Relaxed structures: Fd-3m MgAl2O4(110) on Fd-3m ZnAl2O4(110)

1 cell of MgAl2O4(110) on 1 of ZnAl2O4(110), with [1-10] along [1-10]; the film is strained by +0.0% and +0.0% in the plane and +0.1% along its normal. The learned potential PET-MAD placed the film on the substrate, for up to three pairs of terminations. DFT then relaxed up to 6 Å on each side of the interface, with the rest of the substrate held and the rest of the film rigid, and the same atoms of each slab alone.

The interface (56 Al, 14 Mg, 112 O and 14 Zn atoms), relaxed in r2SCAN+rVV10:
196
Lattice="5.7 0 0 0 8.0611 0 0 0 53.76" pbc="T T F"
O 2.866 4.608 6.712
O 2.851 1.198 7.196
Al 2.853 3.015 7.243
Zn 2.852 5.989 8.021
Al 1.566 0.882 8.537
Al 4.135 0.881 8.542
O 1.526 2.832 8.469
O 4.173 2.827 8.477
O 1.37 7.19 8.466
O 4.332 7.191 8.469
Zn 5.697 3.913 8.601
O 0.002 0.923 9.528
Al 0.001 7.003 9.67
O 2.848 1.16 9.818
Al 2.848 3.041 9.937
O 2.85 4.896 9.974
O 0 5.151 9.976
Zn 0 1.968 11.24
Al 1.438 5.068 11.249
Al 4.261 5.068 11.248
O 1.558 3.135 11.281
O 4.139 3.135 11.282
O 1.243 6.94 11.254
O 4.456 6.94 11.254
Zn 2.85 7.971 11.32
O 2.85 4.924 12.518
O 0 5.153 12.518
Al 2.85 3.023 12.68
Al 0 7.053 12.68
O 0 0.893 12.842
O 2.85 1.122 12.842
Al 1.425 1.008 14.105
Al 4.275 1.008 14.105
O 1.587 2.908 14.105
O 4.113 2.908 14.105
Zn 0 4.03 14.105
Zn 2.85 6.046 14.105
O 1.263 7.168 14.105
O 4.437 7.168 14.105
O 0 0.893 15.368
O 2.85 1.122 15.368
Al 2.85 3.023 15.53
Al 0 7.053 15.53
O 2.85 4.924 15.692
O 0 5.153 15.692
Zn 2.85 0 16.955
Zn 0 2.015 16.955
O 1.587 3.137 16.955
O 4.113 3.137 16.955
Al 1.425 5.038 16.955
Al 4.275 5.038 16.955
O 1.263 6.939 16.955
O 4.437 6.939 16.955
O 2.85 4.924 18.219
O 0 5.153 18.219
Al 2.85 3.023 18.381
Al 0 7.053 18.381
O 0 0.893 18.542
O 2.85 1.122 18.542
Al 1.425 1.008 19.805
Al 4.275 1.008 19.805
O 1.587 2.908 19.805
O 4.113 2.908 19.805
Zn 0 4.03 19.805
Zn 2.85 6.046 19.805
O 1.263 7.168 19.805
O 4.437 7.168 19.805
O 0 0.893 21.069
O 2.85 1.122 21.069
Al 2.85 3.023 21.23
Al 0 7.053 21.23
O 2.85 4.924 21.392
O 0 5.153 21.392
Zn 2.85 0.002 22.655
Zn 0 2.014 22.654
O 1.584 3.136 22.655
O 4.116 3.136 22.655
Al 1.425 5.038 22.655
Al 4.275 5.038 22.655
O 1.266 6.941 22.655
O 4.434 6.941 22.655
O 2.85 4.923 23.918
O 0 5.153 23.918
Al 2.85 3.022 24.08
Al 0 7.055 24.08
O 0 0.894 24.24
O 2.85 1.121 24.24
Al 1.425 1.008 25.506
Al 4.275 1.008 25.506
O 1.584 2.912 25.505
O 4.117 2.912 25.505
Zn 0 4.035 25.498
Zn 2.85 6.042 25.498
O 1.267 7.165 25.505
O 4.434 7.165 25.505
O 0 0.895 26.774
O 2.85 1.121 26.774
Al 2.85 3.027 26.934
Al 0.001 7.05 26.934
O 2.85 4.929 27.088
O 0 5.148 27.088
Mg 0.001 2.021 28.347
Mg 2.851 8.056 28.347
O 1.581 3.134 28.356
O 4.12 3.134 28.356
Al 1.425 5.039 28.357
Al 4.276 5.038 28.357
O 1.27 6.944 28.356
O 4.431 6.943 28.356
O 2.85 4.931 29.628
O 0.001 5.146 29.628
Al 2.851 3.022 29.782
Al 0.001 7.055 29.782
O 0.001 0.902 29.932
O 2.851 1.114 29.932
Al 1.426 1.008 31.206
Al 4.276 1.008 31.206
O 1.579 2.914 31.207
O 4.122 2.914 31.206
Mg 0.001 4.032 31.209
Mg 2.85 6.046 31.208
O 1.272 7.163 31.207
O 4.429 7.162 31.207
O 0 0.896 32.483
O 2.851 1.119 32.482
Al 2.851 3.023 32.635
Al 0.001 7.054 32.635
O 2.85 4.928 32.786
O 0.001 5.15 32.788
Mg 2.849 0.002 34.061
Mg 0.001 2.015 34.061
O 1.578 3.133 34.06
O 4.125 3.135 34.061
Al 1.426 5.038 34.061
Al 4.275 5.039 34.061
O 1.273 6.943 34.061
O 4.426 6.943 34.062
O 2.85 4.927 35.336
O 0.001 5.15 35.334
Al 2.851 3.023 35.487
Al 0.001 7.054 35.487
O 0 0.897 35.639
O 2.851 1.119 35.64
Al 1.425 1.008 36.913
Al 4.276 1.008 36.913
O 1.577 2.913 36.914
O 4.123 2.912 36.914
Mg 5.699 4.032 36.913
Mg 2.852 6.046 36.913
O 1.274 7.165 36.913
O 4.428 7.163 36.913
O 0 0.896 38.188
O 2.851 1.119 38.186
Al 2.851 3.023 38.339
Al 0.001 7.054 38.339
O 2.85 4.928 38.491
O 0.001 5.15 38.492
Mg 2.849 0.002 39.765
Mg 0.001 2.015 39.766
O 1.578 3.133 39.765
O 4.125 3.135 39.765
Al 1.426 5.038 39.766
Al 4.275 5.039 39.766
O 1.273 6.943 39.766
O 4.426 6.943 39.766
O 2.85 4.927 41.04
O 0.001 5.15 41.038
Al 2.851 3.023 41.192
Al 0.001 7.054 41.192
O 0 0.897 41.343
O 2.851 1.119 41.345
Al 1.425 1.032 42.621
Al 4.277 1.031 42.622
O 1.6 2.908 42.609
O 4.104 2.905 42.611
Mg 0 3.95 42.559
Mg 2.852 6.023 42.638
O 1.286 7.169 42.583
O 4.413 7.172 42.59
O 0.003 0.881 43.924
O 2.851 1.101 43.911
Al 0 7.076 43.928
O 5.688 5.189 44.037
Al 2.861 2.973 44.159
O 2.862 4.948 44.304
Al 1.3 4.918 45.296
Al 4.407 4.919 45.322
O 1.498 3.162 45.374
O 4.216 3.155 45.395
O 1.351 6.838 45.36
O 4.348 6.875 45.422
Mg 2.822 8.052 45.447
Mg 0.018 1.968 45.726
Al 0.029 7.016 46.589
O 0.014 5.205 46.659
O 0.146 0.562 47.074

The strained slab of Fd-3m MgAl2O4(110) alone (28 Al, 14 Mg and 56 O atoms), relaxed in r2SCAN+rVV10:
98
Lattice="5.7 0 0 0 8.0611 0 0 0 33.6" pbc="T T F"
O 0.843 0.513 6.734
O 0.081 5.227 6.947
Al 0.164 7.027 7.073
Mg 0.103 1.952 7.926
Mg 2.63 0.096 7.992
O 4.344 7.001 8.036
O 4.254 3.131 8.156
Al 4.425 4.912 8.224
O 1.533 3.169 8.252
Al 1.317 4.905 8.359
O 1.363 6.765 8.406
O 2.918 4.934 9.287
Al 2.909 2.958 9.434
O 5.636 5.173 9.563
O 0.015 0.875 9.689
O 2.853 1.084 9.666
Al 0.009 7.065 9.698
Mg 2.854 6.024 10.948
Al 1.434 1.03 10.985
Al 4.272 1.017 10.972
O 1.607 2.912 10.994
O 4.11 2.893 10.977
O 4.412 7.17 11.006
Mg 5.699 3.946 11.056
O 1.283 7.163 11.051
O 0 0.897 12.265
O 2.851 1.12 12.263
Al 2.85 3.024 12.416
Al 0.001 7.055 12.416
O 2.85 4.928 12.567
O 0.001 5.151 12.569
Mg 2.849 0.003 13.842
Mg 0.001 2.016 13.842
O 1.578 3.134 13.841
O 4.124 3.136 13.842
Al 1.426 5.039 13.842
Al 4.275 5.04 13.842
O 1.273 6.944 13.842
O 4.426 6.944 13.843
O 2.85 4.928 15.117
O 0.001 5.151 15.115
Al 2.85 3.024 15.268
Al 0.001 7.055 15.268
O 0 0.898 15.42
O 2.851 1.12 15.421
Al 1.425 1.009 16.694
Al 4.276 1.009 16.694
O 1.576 2.914 16.695
O 4.123 2.913 16.695
Mg 5.699 4.033 16.694
Mg 2.852 6.047 16.695
O 1.274 7.166 16.694
O 4.428 7.165 16.694
O 0 0.897 17.969
O 2.851 1.12 17.967
Al 2.85 3.024 18.12
Al 0.001 7.055 18.121
O 2.85 4.928 18.272
O 0.001 5.151 18.273
Mg 2.849 0.003 19.546
Mg 0.001 2.016 19.547
O 1.578 3.134 19.546
O 4.124 3.136 19.546
Al 1.426 5.039 19.547
Al 4.275 5.04 19.547
O 1.273 6.944 19.547
O 4.426 6.944 19.547
O 2.85 4.928 20.822
O 0.001 5.151 20.82
Al 2.85 3.024 20.973
Al 0.001 7.055 20.973
O 0 0.898 21.124
O 2.851 1.12 21.126
Mg 0 3.951 22.34
Al 1.425 1.033 22.402
Al 4.277 1.032 22.404
O 1.6 2.909 22.39
O 4.103 2.906 22.393
Mg 2.852 6.024 22.419
O 1.286 7.17 22.364
O 4.413 7.173 22.372
O 0.003 0.882 23.706
O 2.851 1.101 23.692
Al 0 7.077 23.709
O 5.688 5.19 23.819
Al 2.86 2.974 23.94
O 2.862 4.949 24.086
Al 1.3 4.918 25.077
Al 4.407 4.92 25.103
O 1.351 6.839 25.141
O 1.498 3.163 25.155
O 4.215 3.156 25.177
O 4.347 6.876 25.203
Mg 2.822 8.053 25.228
Mg 0.018 1.969 25.507
O 0.013 5.206 26.441
Al 0.029 7.017 26.37
O 0.146 0.563 26.855
